Relaxed structures: P4/mmm Ba2Nb5O9(001) on Pm-3m BaZrO3(100)

1 cell of Ba2Nb5O9(001) on 1 of BaZrO3(100), with [010] along [010]; the film is strained by +0.6% and +0.6% in the plane and −0.3% along its normal. The learned potential PET-MAD placed the film on the substrate, for up to three pairs of terminations. DFT then relaxed up to 6 Å on each side of the interface, with the rest of the substrate held and the rest of the film rigid, and the same atoms of each slab alone.

The interface (Ba7Nb5O24Zr5), relaxed in r2SCAN+rVV10:
41
Lattice="4.1947 0 0 0 4.1947 0 0 0 44.8" pbc="T T F"
O 2.089 2.092 6.828
Ba 0.007 0.002 6.978
Zr 2.098 2.097 8.869
O 4.193 2.091 8.895
O 2.095 4.192 8.895
O 2.097 2.096 11.02
Ba 0 4.194 11.043
O 2.097 0 13.109
O 0 2.097 13.109
Zr 2.097 2.097 13.109
Ba 0 0 15.207
O 2.097 2.097 15.207
O 2.097 0 17.304
O 0 2.097 17.304
Zr 2.097 2.097 17.304
Ba 0 0 19.401
O 2.097 2.097 19.401
O 2.098 0.001 21.499
O 0 2.098 21.499
Zr 2.098 2.098 21.497
Ba 0.001 0.003 23.596
O 2.097 2.098 23.596
O 2.098 0.002 25.691
O 0 2.099 25.691
Zr 2.098 2.1 25.685
Ba 0 0.002 27.801
O 2.098 2.1 27.797
O 2.098 0.003 29.779
O 0 2.1 29.779
Nb 2.097 2.1 29.814
O 2.098 2.1 31.756
Ba 0 0.002 31.858
O 2.097 0.001 33.75
O 4.193 2.098 33.75
Nb 2.098 2.099 33.866
O 0.001 0 35.814
Nb 4.193 2.098 35.917
Nb 2.1 4.188 35.916
Nb 2.103 2.107 37.847
O 2.095 0.003 37.966
O 4.193 2.099 37.964

The strained slab of P4/mmm Ba2Nb5O9(001) alone (Ba2Nb5O9), relaxed in r2SCAN+rVV10:
16
Lattice="4.1947 0 0 0 4.1947 0 0 0 24" pbc="T T F"
Ba 0.003 0.009 7.045
O 2.099 2.106 6.955
O 2.099 0.009 8.878
O 0.002 2.106 8.878
Nb 2.1 2.106 8.889
O 2.099 2.107 10.866
Ba 0.002 0.008 11.028
O 2.099 0.008 12.873
O 0 2.105 12.872
Nb 2.1 2.106 12.988
O 0.003 0.007 14.936
Nb 2.101 0 15.039
Nb 0 2.104 15.039
Nb 2.105 2.113 16.969
O 2.096 0.01 17.089
O 0 2.106 17.087

The interface (Ba7Nb5O24Zr5), relaxed in r2SCAN+rVV10:
41
Lattice="4.1947 0 0 0 4.1947 0 0 0 44.8" pbc="T T F"
O 0.002 2.095 6.923
O 2.101 4.192 6.924
Zr 2.095 2.093 6.951
O 2.1 2.096 8.934
Ba 4.193 4.192 8.858
O 0.001 2.095 11.044
O 2.1 4.194 11.046
Zr 2.095 2.096 11.053
Ba 0 0 13.129
O 2.097 2.097 13.129
O 2.097 0 15.226
O 0 2.097 15.226
Zr 2.097 2.097 15.226
Ba 0 0 17.323
O 2.097 2.097 17.323
O 2.097 0 19.421
O 0 2.097 19.421
Zr 2.097 2.097 19.421
Ba 0 0.002 21.515
O 2.098 2.096 21.518
O 0 2.096 23.613
Zr 2.097 2.098 23.616
O 2.098 4.194 23.613
Ba 0 0.001 25.686
O 2.098 2.097 25.705
O 2.097 0 27.691
O 0 2.097 27.691
Nb 2.097 2.097 27.781
O 0 0 29.807
Nb 2.098 0 29.788
Nb 0 2.097 29.788
Nb 2.097 2.097 31.782
O 2.097 0 31.906
O 0 2.098 31.906
Ba 0.001 0.001 33.769
O 2.095 2.096 33.919
O 0 2.098 35.903
Nb 2.099 2.096 35.888
O 2.1 4.192 35.903
Ba 0.01 0 37.71
O 2.09 2.092 37.856

The strained slab of P4/mmm Ba2Nb5O9(001) alone (Ba2Nb5O9), relaxed in r2SCAN+rVV10:
16
Lattice="4.1947 0 0 0 4.1947 0 0 0 24" pbc="T T F"
O 4.194 2.096 6.946
O 2.097 4.193 6.946
Nb 2.097 2.096 7.04
Nb 4.194 2.096 8.988
Nb 2.097 4.192 8.988
O 4.194 4.193 9.063
Nb 2.096 2.096 11.023
O 4.194 2.096 11.131
O 2.096 4.194 11.131
Ba 0 0 12.995
O 2.094 2.094 13.145
Nb 2.098 2.095 15.114
O 4.194 2.096 15.129
O 2.099 4.191 15.129
Ba 0.009 4.194 16.936
O 2.089 2.09 17.083

The interface (Ba7Nb5O24Zr5), relaxed in r2SCAN+rVV10:
41
Lattice="4.1947 0 0 0 4.1947 0 0 0 44.8" pbc="T T F"
O 2.089 2.092 6.748
Ba 0.007 0.002 6.898
Zr 2.098 2.097 8.789
O 4.193 2.091 8.815
O 2.095 4.192 8.815
O 2.097 2.096 10.94
Ba 0 4.194 10.963
O 2.097 0 13.03
O 0 2.097 13.03
Zr 2.097 2.097 13.03
Ba 0 0 15.127
O 2.097 2.097 15.127
O 2.097 0 17.224
O 0 2.097 17.224
Zr 2.097 2.097 17.224
Ba 0 0 19.322
O 2.097 2.097 19.322
O 2.099 0.001 21.436
O 0.001 2.099 21.39
Zr 2.098 2.098 21.41
Ba 4.191 0.001 23.543
O 2.105 2.098 23.518
O 0.011 2.099 25.371
Zr 2.088 2.099 25.561
O 2.119 0.001 25.752
O 2.135 2.099 27.819
O 0.043 0.002 27.913
Nb 2.142 0.001 27.941
Nb 0.045 0.001 29.942
Nb 2.143 2.099 29.924
O 0.045 2.099 29.976
Nb 2.142 0.001 31.939
O 2.143 2.099 32.046
O 0.045 0.002 32.077
Ba 0.047 2.1 33.923
O 2.142 0 34.073
Nb 2.145 0.001 36.042
O 0.046 0.002 36.057
O 2.146 2.096 36.057
Ba 0.056 2.099 37.864
O 2.136 4.191 38.011
